Relaxed crystal structures

EuIn4 (C2/m), relaxed in r2SCAN:
{"group": "C2/m", "cell": {"a": 12.215, "b": 5.021, "c": 9.83, "beta": 113.43}, "sites": [["Eu", "4i", 0.1532, 0, 0.2041], ["In", "4i", 0.1672, 0, 0.8586], ["In", "4i", 0.1641, 0, 0.5573], ["In", "4i", 0.4274, 0, 0.0834], ["In", "4i", 0.4349, 0, 0.5975]]}

Mg2In2Pb (I4/mmm), relaxed in r2SCAN:
{"group": "I4/mmm", "cell": {"a": 3.372, "c": 21.705}, "sites": [["Pb", "2a", 0, 0, 0], ["Mg", "4e", 0, 0, 0.3982], ["In", "4e", 0, 0, 0.1968]]}
